Relaxed structures: In0.5Al0.5As0.375P0.625/Al0.875Ga0.125As on GaAs(001)

Each layer is strained to the substrate's lattice, and an alloy is one quasirandom cell.

A superlattice of the two layers (Al31As31Ga3In14P17), relaxed in r2SCAN:
96
Lattice="7.9917 0 0 0 7.9917 0 0 0 34.5306" pbc="T T T"
In 0.06 4.014 0.73
Al 3.93 4.015 0.703
In 0.027 7.976 0.779
In 3.966 7.977 0.773
As 5.879 3.992 2.133
P 2.114 4.097 2.213
P 5.992 0.005 2.256
P 1.997 7.905 2.359
In 2.027 2.051 3.727
Al 2.03 5.957 3.694
In 5.96 1.993 3.774
In 5.959 5.999 3.762
P 0.121 5.882 5.096
P 0.009 2.101 5.243
P 3.865 5.994 5.204
P 3.979 1.997 5.334
Al 3.997 4.031 6.562
Al 7.986 4.041 6.57
In 0.081 7.943 6.59
Al 3.919 7.959 6.565
P 5.983 4.12 7.868
As 2.006 4.003 7.989
As 5.877 7.877 7.985
P 2.129 7.976 8.094
Al 2.043 1.976 9.378
In 5.955 2.076 9.387
Al 5.913 5.914 9.409
Al 2.076 6.003 9.414
As 0 6 10.691
As 0.116 1.978 10.821
P 3.987 5.88 10.826
As 3.876 2.1 10.952
In 0.1 4.038 12.367
Al 3.913 4.077 12.364
In 0.03 7.937 12.41
In 3.979 7.91 12.366
As 5.904 4.008 13.75
P 2.111 4.131 13.901
P 5.99 7.979 13.868
P 2.018 7.866 13.967
In 2.031 2.015 15.322
In 5.973 1.992 15.368
Al 2.025 5.984 15.382
In 5.986 5.997 15.398
P 0.113 5.982 16.804
P 3.9 5.993 16.842
P 0.019 2.007 16.862
P 3.987 1.997 16.914
Al 0.026 4.007 18.141
Al 0.033 7.98 18.128
Ga 3.979 4.009 18.178
Al 3.975 7.976 18.169
As 6.009 7.975 19.534
As 1.992 0 19.591
As 1.989 3.995 19.598
As 6.009 4.013 19.55
Al 5.999 1.994 20.946
Al 1.998 1.995 20.998
Al 1.997 5.995 20.997
Al 6 5.998 20.976
As 4.012 1.997 22.387
As 7.98 1.998 22.393
As 4.003 5.995 22.395
As 7.988 5.994 22.402
Al 4 0.001 23.807
Al 7.988 0.001 23.81
Al 4 3.996 23.807
Al 7.988 3.996 23.809
As 1.998 0.002 25.219
As 5.993 0.004 25.224
As 1.996 3.995 25.22
As 5.995 3.994 25.224
Al 1.992 1.998 26.636
Al 5.994 1.999 26.639
Al 1.991 5.995 26.634
Ga 5.994 5.994 26.639
As 3.995 1.997 28.039
As 3.992 5.999 28.046
As 7.987 1.992 28.054
As 7.989 6.001 28.062
Al 4.001 0.007 29.456
Al 7.978 0.005 29.488
Ga 3.996 3.995 29.455
Al 7.982 3.992 29.458
As 2.013 0.004 30.869
As 5.969 0.012 30.906
As 1.993 3.995 30.861
As 5.988 3.989 30.881
Al 2.011 2.002 32.28
Al 5.963 2.013 32.331
Al 2.012 5.993 32.27
Al 5.966 5.985 32.294
As 0.004 6.01 33.627
As 0.017 1.985 33.661
As 3.959 2.079 33.75
As 3.976 5.916 33.715
